Relaxed structures: amorphous Sb36Ge19Te45

A learned potential made each cell by melting and quenching, and DFT then relaxed it at 0 K.

A cell of the glass, with its volume free (19 Ge, 36 Sb and 45 Te atoms), relaxed in r2SCAN+rVV10:
100
Lattice="14.9044 0 0 0 14.9044 0 0 0 14.9044" pbc="T T T"
Sb 11.577 9.801 0.016
Sb 2.501 13.093 0.017
Te 8.669 14.591 0.105
Sb 0.88 0.6 0.477
Ge 10.166 12.394 0.53
Te 5.762 4.487 0.878
Te 13.558 3.655 1.068
Sb 4.859 14.316 1.347
Te 13.838 11.408 1.567
Te 3.146 1.71 1.78
Sb 3.576 5.992 2.03
Te 8.327 11.326 2.122
Sb 2.602 9.588 2.183
Ge 13.18 6.037 2.302
Sb 12.018 13.528 2.253
Sb 6.751 8.077 2.475
Te 10.424 6.348 2.58
Sb 1.873 12.335 2.776
Te 10.499 1.553 2.935
Te 6.83 1.53 3.337
Ge 12.908 2.491 3.296
Ge 11.071 8.922 3.548
Sb 0.522 8.457 3.824
Te 14.415 0.439 4.003
Sb 4.819 9.61 3.986
Sb 4.413 13.078 4.008
Te 2.405 4.101 4.076
Sb 6.351 5.782 4.214
Ge 8.596 8.939 4.268
Sb 8.376 13.072 4.432
Sb 8.888 3.157 4.655
Te 11.265 12.446 4.802
Sb 3.106 0.441 5.231
Ge 10.555 5.686 5.219
Ge 4.294 7.282 5.263
Te 13.219 3.951 5.394
Sb 1.709 6.431 5.526
Ge 5.603 1.293 5.601
Ge 0.621 2.419 5.638
Te 12.063 7.898 5.869
Te 7.551 10.817 5.896
Sb 1.532 10.086 6.004
Te 8.211 6.898 6.102
Ge 12.516 14.756 6.242
Te 14.293 12.675 6.641
Te 5.815 3.633 6.874
Te 6.685 14.231 6.925
Te 9.671 1.789 7.021
Ge 4.188 10.416 6.952
Te 4.98 7.931 7.719
Sb 10.583 10.571 7.701
Sb 3.652 14.045 7.742
Te 14.44 1.577 8.123
Te 2.271 4.718 8.349
Ge 0.94 14.257 8.268
Te 0.786 8.839 8.424
Ge 7.756 2.904 8.459
Te 12.839 5.557 8.674
Sb 13.038 11.483 9.019
Sb 9.112 12.694 9.114
Te 11.658 13.965 9.226
Sb 9.924 8.249 9.273
Sb 2.71 11.153 9.266
Sb 3.816 1.536 9.469
Sb 2.832 7.043 9.83
Te 6.564 1.095 9.977
Sb 11.17 3.145 9.984
Sb 8.806 4.838 10.017
Sb 0.055 4.34 10.201
Te 5.198 12.58 10.421
Sb 12.517 7.727 10.588
Te 0.615 13.266 10.759
Te 6.338 8.714 11.099
Ge 8.852 9.379 11.48
Sb 13.941 0.625 11.552
Te 9.689 1.105 11.641
Te 4.872 4.84 11.736
Te 0.568 6.646 11.707
Te 9.346 11.922 11.83
Te 2.564 9.821 11.893
Sb 3.35 14.724 11.851
Sb 7.578 3.152 12.125
Ge 5 10.693 12.214
Te 12.599 3.753 12.38
Te 12.93 10.362 12.477
Te 1.326 1.965 12.855
Sb 11.168 6.233 12.903
Ge 7.141 13.494 12.956
Te 5.472 1.004 13.482
Sb 6.118 6.494 13.649
Te 12.754 14.287 13.775
Ge 14.484 12.196 13.901
Te 9.13 8.559 13.965
Ge 3.901 3.292 14.099
Ge 10.537 1.763 14.219
Sb 3.621 7.894 14.445
Te 9.032 4.019 14.525
Te 5.984 11.456 14.506
Te 1.874 5.692 14.708
Te 13.204 7.243 14.706

A cell of the glass, with its volume free (19 Ge, 36 Sb and 45 Te atoms), relaxed in r2SCAN+rVV10:
100
Lattice="14.8774 0 0 0 14.8774 0 0 0 14.8774" pbc="T T T"
Sb 0.464 0.193 0.023
Sb 6.369 2.833 0.191
Te 6.997 8.977 0.151
Te 14.694 3.172 0.271
Te 13.156 9.655 0.429
Ge 8.866 10.829 0.545
Sb 7.818 5.274 0.611
Sb 5.804 14.081 0.912
Sb 10.574 8.666 0.977
Te 11.674 13.384 1.083
Te 10.989 2.469 1.248
Te 2.96 8.773 1.638
Te 4.006 12.012 1.592
Sb 3.754 4.586 1.715
Te 12.382 6.173 2.218
Te 7.953 12.526 2.433
Sb 0.88 11.855 2.524
Sb 5.643 8.502 2.653
Sb 9.464 4.375 2.825
Ge 12.887 11.829 2.842
Sb 1.931 6.442 2.887
Te 0.743 14.617 2.938
Sb 14.568 4.196 3.084
Sb 12.816 1.893 3.458
Sb 2.363 2.779 3.546
Sb 5.737 11.257 3.749
Te 7.369 2.655 3.826
Te 11.142 10.017 3.759
Te 8.34 7.2 3.958
Te 0.112 8.908 4.182
Ge 9.425 0.967 4.443
Sb 12.617 7.408 4.798
Te 5.282 14.685 4.765
Sb 5.994 5.701 4.877
Te 12.317 13.68 4.949
Te 11.083 2.957 5.365
Te 2.758 11.674 5.378
Sb 8.789 10.746 5.54
Ge 2.656 14.377 5.582
Ge 1.948 6.506 5.702
Te 4.577 8.096 5.702
Te 3.333 4.011 5.889
Te 14.307 5.241 5.85
Sb 9.808 6.322 6.34
Sb 0.24 10.748 6.371
Ge 10.368 12.694 6.437
Te 14.335 1.774 6.667
Ge 14.53 13.95 6.678
Te 8.995 14.873 7.072
Ge 6.09 14.335 7.278
Sb 7.198 5.723 7.53
Ge 6.487 8.72 7.509
Te 6.694 11.546 7.585
Sb 9.455 8.832 7.691
Te 12.39 9.294 7.723
Te 6.904 2.887 7.948
Sb 1.843 2.37 8.178
Te 1.492 8.987 8.232
Ge 11.572 11.697 8.336
Te 3.021 14.684 8.348
Sb 3.475 10.879 8.808
Te 13.379 13.398 9.162
Sb 11.167 2.816 9.345
Te 14.728 5.657 9.449
Te 4.024 6.343 9.368
Te 10.772 6.043 9.51
Ge 4.99 8.784 9.48
Ge 8.522 2.961 10.02
Te 9.734 11.255 10.108
Sb 10.769 14.79 10.179
Sb 0.166 2.75 10.706
Sb 13.913 9.267 10.839
Sb 4.189 2.947 10.904
Ge 1.951 6.311 10.983
Sb 5.064 13.615 11.189
Te 7.857 0.776 11.335
Te 6.614 9.44 11.349
Sb 12.803 6.616 11.396
Te 7.844 5.083 11.515
Te 2.913 11.746 11.494
Te 0.921 0.11 11.765
Sb 12.384 3.217 11.987
Ge 2.1 4.09 12.053
Ge 3.474 0.694 12.18
Sb 11.465 10.237 12.229
Sb 1.441 8.486 12.477
Te 12.007 0.478 12.658
Ge 5.676 4.122 12.81
Te 10.09 7.877 13.053
Te 8.683 12.323 13.268
Sb 4.828 10.188 13.42
Ge 6.074 12.617 13.496
Sb 9.756 4.18 13.6
Te 4.501 6.309 13.581
Sb 8.768 1.454 14.039
Ge 12.896 12.027 14.008
Te 0.291 6.654 14.314
Ge 2.044 4.635 14.464
Te 0.755 12.085 14.517
Te 3.274 0.898 14.829

A cell of the glass, with its volume free (19 Ge, 36 Sb and 45 Te atoms), relaxed in r2SCAN+rVV10:
100
Lattice="15.0624 0 0 0 15.0624 0 0 0 15.0624" pbc="T T T"
Sb 5.343 7.262 0.259
Te 12.447 10.54 0.297
Sb 9.075 12.201 0.336
Te 10.723 3.071 0.824
Sb 4.925 12.631 1.106
Te 0.4 12.465 1.252
Sb 8.224 14.745 1.26
Te 4.721 3.51 1.544
Ge 4.18 0.949 1.628
Sb 13.059 6.851 1.644
Ge 12.431 14.458 1.664
Te 0.462 8.287 1.753
Sb 8.781 5.2 1.913
Sb 14.704 1.146 2.094
Ge 10.46 0.911 2.198
Te 3.614 9.502 2.566
Ge 10.014 10.921 2.625
Sb 13.332 3.865 2.685
Te 6.806 7.376 2.844
Ge 13.759 10.843 2.769
Ge 10.906 8.114 2.916
Sb 2.644 12.687 2.948
Sb 7.147 3.065 3.01
Sb 6.001 14.524 3.03
Sb 2.188 0.5 3.338
Te 11.885 12.769 3.625
Sb 4.339 6.24 3.82
Te 0.771 4.483 4.103
Te 10.406 5.718 4.177
Te 7.804 11.161 4.237
Te 9.851 1.56 4.681
Ge 12.335 2.43 4.83
Ge 5.927 4.39 5
Te 12.169 9.205 4.997
Te 13.911 0.336 5.066
Ge 3.298 9.756 5.091
Ge 14.592 7.955 5.373
Te 0.744 10.547 5.473
Te 4.391 2.394 5.639
Te 4.768 11.671 6.129
Sb 0.448 2.622 6.228
Sb 9.103 12.657 6.195
Te 3.844 7.496 6.301
Sb 8.25 7.607 6.412
Te 6.987 14.529 6.465
Ge 7.245 5.163 6.946
Te 13.001 3.733 7.009
Te 2.388 15.001 7.363
Te 9.225 3.487 7.691
Ge 2.757 12.304 7.749
Ge 8.284 0.998 8.117
Te 14.324 7.868 8.11
Ge 1.021 10.247 8.177
Sb 10.329 6.918 8.342
Sb 11.81 9.404 8.302
Te 1.706 4.564 8.371
Sb 3.936 2.602 8.453
Sb 6.795 9.128 8.464
Te 8.81 11.115 8.628
Te 10.502 14.717 8.749
Te 5.52 5.169 9.003
Te 14.352 12.226 8.992
Ge 11.474 2.664 9.715
Te 13.997 1.287 9.895
Te 6.522 1.121 10.064
Sb 1.45 14.558 10.091
Sb 8.313 7.492 10.32
Te 3.774 12.682 10.297
Te 2.965 8.544 10.432
Te 12.547 5.039 10.535
Sb 0.833 3.6 10.906
Sb 7.261 3.722 10.865
Te 12.152 9.137 11.111
Te 2.868 1.67 11.368
Ge 2.196 10.821 11.417
Sb 9.399 14.514 11.35
Sb 14.551 11.431 11.73
Sb 9.401 9.734 11.783
Te 3.216 5.297 12.051
Te 10.242 2.02 12.157
Sb 11.908 13.234 12.167
Te 6.325 10.448 12.364
Sb 13.466 0.552 12.636
Te 0.002 7.649 12.677
Ge 4.418 8.517 12.72
Te 0.616 13.822 12.959
Sb 5.294 3.544 13.118
Sb 12.431 4.435 13.272
Te 7.096 5.613 13.865
Sb 12.492 7.22 13.914
Te 3.005 10.569 13.935
Te 6.964 0.775 14
Te 9.354 8.364 14.297
Sb 4.353 14.772 14.305
Sb 1.863 6.464 14.41
Te 1.091 2.003 14.736
Ge 0.274 10.11 14.68
Ge 11.563 12.976 14.833
Sb 14.86 4.429 14.99
Sb 6.943 9.732 15.025

A cell of the glass, with its volume free (19 Ge, 36 Sb and 45 Te atoms), relaxed in r2SCAN+rVV10:
100
Lattice="14.893 0 0 0 14.893 0 0 0 14.893" pbc="T T T"
Ge 4.266 3.106 0.03
Te 13.271 9.922 0.323
Sb 4.235 10.839 0.563
Te 6.45 8.348 1.139
Sb 10.165 5.72 1.272
Sb 0.971 9.57 1.443
Sb 4.425 0.032 1.542
Te 14.766 5.902 1.762
Te 0.736 1.663 1.86
Te 11.602 2.958 2.046
Sb 9.212 8.584 2.109
Sb 12.584 13.325 2.203
Sb 9.726 14.261 2.178
Sb 1.046 12.317 2.299
Te 7.357 3.362 2.378
Te 3.694 4.56 2.37
Sb 5.624 12.476 2.573
Ge 12.303 6.32 2.881
Ge 1.214 3.883 3.248
Ge 9.475 1.834 3.283
Te 12.134 8.903 3.439
Sb 13.565 0.814 3.602
Ge 5.002 2.33 3.611
Te 3.316 8.564 3.891
Ge 3.239 12.262 3.882
Sb 0.213 8.447 4.012
Te 8.73 11.061 4.556
Te 7.902 6.938 4.745
Te 6.814 14.812 4.697
Ge 7.656 4.364 4.846
Te 2.94 14.699 4.948
Sb 11.438 11.762 5.027
Te 12.375 5.097 5.198
Sb 0.028 11.002 5.365
Ge 2.16 3.301 5.667
Sb 0.26 14.272 5.739
Sb 9.661 2.864 5.841
Ge 4.618 6.462 5.941
Sb 2.859 10.508 5.883
Te 11.273 14.47 6.005
Te 5.427 3.777 6.127
Ge 7.749 12.879 6.181
Sb 11.823 7.658 6.557
Te 0.042 2.038 6.834
Te 2.06 5.696 6.97
Te 5.701 11.542 7.089
Sb 7.556 1.461 7.265
Sb 9.148 6.907 7.397
Ge 7.423 9.218 7.59
Te 11.274 10.664 7.704
Sb 4.481 14.197 7.725
Sb 9.316 14.123 8.026
Sb 14.015 11.475 8.089
Sb 13.952 4.847 8.261
Te 5.439 7.502 8.35
Te 11.86 2.807 8.589
Sb 1.965 13.089 8.671
Te 3.487 2.084 8.75
Te 2.111 9.04 9.077
Sb 12.551 7.12 9.363
Sb 1.006 0.837 9.563
Ge 2.861 4.985 9.639
Te 7.833 3.077 9.87
Sb 10.125 4.724 9.968
Ge 9.742 8.441 10.038
Sb 14.383 9.376 10.048
Te 7.863 10.324 10.001
Ge 10.493 12.021 10.274
Te 6.01 14.04 10.256
Te 12.875 13.679 10.501
Te 0.469 4.061 10.609
Sb 11.014 0.852 10.786
Sb 6.039 5.817 10.825
Ge 2.369 7.229 10.971
Ge 3.068 12.784 11.201
Sb 4.883 1.48 11.31
Te 11.501 9.871 11.581
Te 8.578 6.688 11.83
Te 4.663 8.087 12.142
Te 2.391 0.367 12.233
Te 12.791 2.318 12.539
Ge 10.84 4.084 12.544
Te 1.182 11.375 12.627
Te 9.85 13.628 12.811
Te 0.483 7.767 12.864
Te 2.737 4.537 13.176
Te 5.753 11.68 13.194
Ge 13.437 11.8 13.203
Sb 14.805 5.108 13.559
Sb 7.464 9.28 13.561
Te 8.929 2.801 13.767
Te 11.654 6.301 13.857
Te 6.1 4.894 13.984
Te 6.264 0.621 14.369
Ge 4.098 6.659 14.466
Te 13.686 14.143 14.617
Sb 10.905 0.917 14.791
Sb 7.821 13.101 14.796
Te 9.765 10.406 14.882
Sb 2.54 13.115 14.885

A cell of the glass, with its volume free (19 Ge, 36 Sb and 45 Te atoms), relaxed in r2SCAN+rVV10:
100
Lattice="14.8702 0 0 0 14.8702 0 0 0 14.8702" pbc="T T T"
Te 9.673 0.679 0.318
Sb 0.342 4.794 0.468
Te 4.655 10.325 0.564
Sb 2.455 1.316 0.713
Sb 11.078 3.305 0.715
Sb 0.284 10.26 0.938
Ge 0.321 12.965 0.913
Te 6.735 3.406 0.992
Ge 7.756 7.154 0.956
Te 12.472 6.272 1.161
Ge 8.898 4.867 1.27
Sb 11.253 11.864 1.51
Ge 3.754 4.831 1.592
Te 12.97 14.124 1.619
Te 14.782 2.27 1.815
Te 9.276 9.076 1.82
Ge 7.941 1.419 2.169
Sb 7.314 12.24 2.201
Te 1.704 6.399 2.403
Te 2.37 13.577 2.488
Te 5.875 6.595 2.931
Sb 5.949 14.695 2.958
Sb 13.143 10.387 3.135
Te 3.636 2.532 3.279
Sb 11.595 7.914 3.287
Sb 4.355 8.881 3.596
Te 9.647 12.965 3.622
Te 9.372 4.953 3.882
Te 11.777 1.523 4.034
Ge 9.311 2.336 4.079
Ge 6.083 10.823 4.206
Sb 1.421 0.808 4.512
Sb 12.761 4.075 4.932
Sb 1.336 9.232 4.931
Sb 5.904 4.653 5.181
Te 14.184 7.22 5.373
Sb 8.482 7.959 5.38
Te 14.537 13.16 5.438
Te 4.116 12.066 5.532
Sb 3.084 5.281 5.717
Sb 6.742 14.397 5.777
Sb 11.484 10.95 5.956
Sb 3.667 8.066 6.297
Te 7.617 10.505 6.286
Te 8.586 1.638 6.488
Te 14.702 2.745 6.532
Sb 5.158 1.745 6.72
Ge 0.711 11.072 6.764
Te 10.889 4.707 6.949
Ge 12.964 0.065 7
Te 2.727 0.336 7.061
Te 6.947 6.394 7.176
Sb 10.281 8.808 7.469
Ge 13.439 10.394 7.638
Te 10.788 13.141 7.629
Sb 12.967 7.797 7.909
Sb 4.76 10.745 8.082
Te 3.416 4.413 8.415
Ge 0.236 4.617 8.547
Ge 2.09 10.732 8.826
Ge 5.734 13.221 8.915
Te 1.535 8.066 8.99
Te 14.582 14.146 9.132
Sb 6.464 1.201 9.277
Sb 12.36 4.911 9.386
Te 11.722 2.013 9.464
Ge 4.96 6.215 9.717
Sb 12.766 11.951 9.715
Te 7.745 3.702 10.13
Sb 9.748 6.922 10.125
Te 7.901 12.396 10.347
Te 7.418 8.596 10.443
Te 0.813 2.928 10.563
Te 3.713 13.706 10.613
Sb 9.723 0.125 10.769
Te 11.465 9.101 10.833
Ge 13.777 1.171 10.878
Ge 3.231 7.578 11.023
Te 0.712 11.276 11.063
Sb 4.289 1.637 11.26
Te 4.431 9.884 11.533
Sb 14.46 8.496 11.607
Te 5.668 4.607 11.773
Te 13.479 5.725 12.429
Te 11.457 13.643 12.555
Sb 8.495 2.006 12.689
Sb 10.922 3.602 12.715
Te 9.298 5.978 12.849
Sb 8.256 9.484 12.997
Sb 7.391 12.327 13.101
Ge 13.174 0.754 13.349
Sb 4.514 12.82 13.306
Te 1.848 7.686 13.387
Ge 2.497 10.36 13.503
Te 0.754 14.276 13.507
Ge 11.698 7.526 13.584
Te 5.367 0.685 13.795
Te 13.222 10.171 13.791
Te 2.722 3.816 13.977
Sb 5.882 8.239 13.966

A cell of the glass, with its volume free (19 Ge, 36 Sb and 45 Te atoms), relaxed in r2SCAN+rVV10:
100
Lattice="14.8113 0 0 0 14.8113 0 0 0 14.8113" pbc="T T T"
Ge 1.773 11.805 0.028
Sb 8.87 11.742 0.642
Te 10.291 14.198 0.566
Ge 14.258 14.422 0.686
Te 0.33 7.408 0.816
Te 14.322 3.791 0.931
Ge 12.873 1.643 0.973
Sb 4.419 3.196 1.153
Te 7.429 8.649 1.161
Te 11.116 6.511 1.452
Ge 12.892 8.563 1.622
Sb 9.183 3.563 1.964
Te 6.628 12.881 2.062
Sb 3.409 0.649 2.287
Sb 5.103 10.291 2.363
Sb 0.79 10.948 2.386
Sb 6.807 5.057 2.827
Te 13.822 13.142 2.944
Te 8.236 1.119 3.031
Ge 2.326 4.38 2.988
Ge 0.252 6.006 3.13
Te 10.386 11.398 3.129
Te 1.238 1.949 3.542
Te 12.349 1.391 3.604
Te 4.037 7.603 3.557
Sb 9.191 8.869 3.595
Te 3.017 11.999 3.741
Ge 11.047 3.659 3.893
Sb 12.392 5.974 3.951
Sb 5.988 2.621 4.238
Sb 13.14 9.696 4.245
Te 0.548 8.038 4.904
Ge 10.065 0.344 4.978
Te 7.062 10.197 4.979
Te 7.854 6.091 5.268
Ge 5.877 7.858 5.343
Ge 4.159 0.143 5.392
Te 3.609 4.644 5.355
Sb 0.803 13.659 5.696
Te 10.296 2.798 6.239
Te 11.101 9.091 6.251
Te 6.756 14.613 6.329
Ge 3.084 2.263 6.405
Te 14.624 4.574 6.586
Sb 7.215 2.615 6.878
Te 14.805 11.205 6.898
Sb 10.929 6.402 7.011
Sb 4.708 11.617 7.124
Te 11.455 12.827 7.075
Te 13.976 0.626 7.273
Ge 1.791 6.425 7.276
Ge 0.961 2.49 7.753
Te 2.972 13.805 7.785
Te 5.405 7.763 7.905
Sb 3.019 9.365 7.861
Te 4.72 2.862 8.459
Sb 8.662 11.611 8.58
Sb 9.549 14.372 8.565
Te 14.712 7.906 8.831
Sb 13.035 5.553 8.919
Sb 9.276 7.486 9.193
Sb 13.416 12.477 9.184
Te 7.831 5.037 9.307
Sb 5.427 0.119 9.351
Te 11.661 2.479 9.617
Sb 3.09 5.494 9.681
Te 5.972 11.805 9.662
Sb 12.24 9.933 10.02
Sb 1.693 3.037 10.346
Te 7.651 1.465 10.702
Te 1.604 11.909 10.749
Sb 3.329 9.617 10.763
Sb 10.954 13.833 11.057
Sb 9.557 3.918 11.231
Te 11.032 6.578 11.246
Sb 9.878 11.152 11.184
Sb 1.559 7.341 11.313
Te 6.6 8.413 11.642
Te 3.883 0.382 11.731
Te 14.451 4.527 11.778
Ge 5.651 5.789 11.798
Te 14.654 0.399 11.903
Ge 12.906 2.351 11.941
Ge 5.482 2.551 12.213
Sb 13.617 9.131 12.515
Te 7.384 12.669 12.768
Ge 9.068 0.086 12.944
Ge 0.25 11.353 12.915
Sb 13.129 13.21 13.339
Sb 8.631 7.71 13.443
Te 2.828 3.797 13.711
Te 7.704 5.054 13.679
Te 3.674 6.464 13.681
Sb 11.108 2.621 13.979
Ge 12.549 5.031 14.206
Sb 5.285 13.681 14.348
Te 3.975 10.477 14.412
Te 6.529 1.518 14.573
Te 11.961 10.227 14.581
Sb 1.977 14.534 14.688
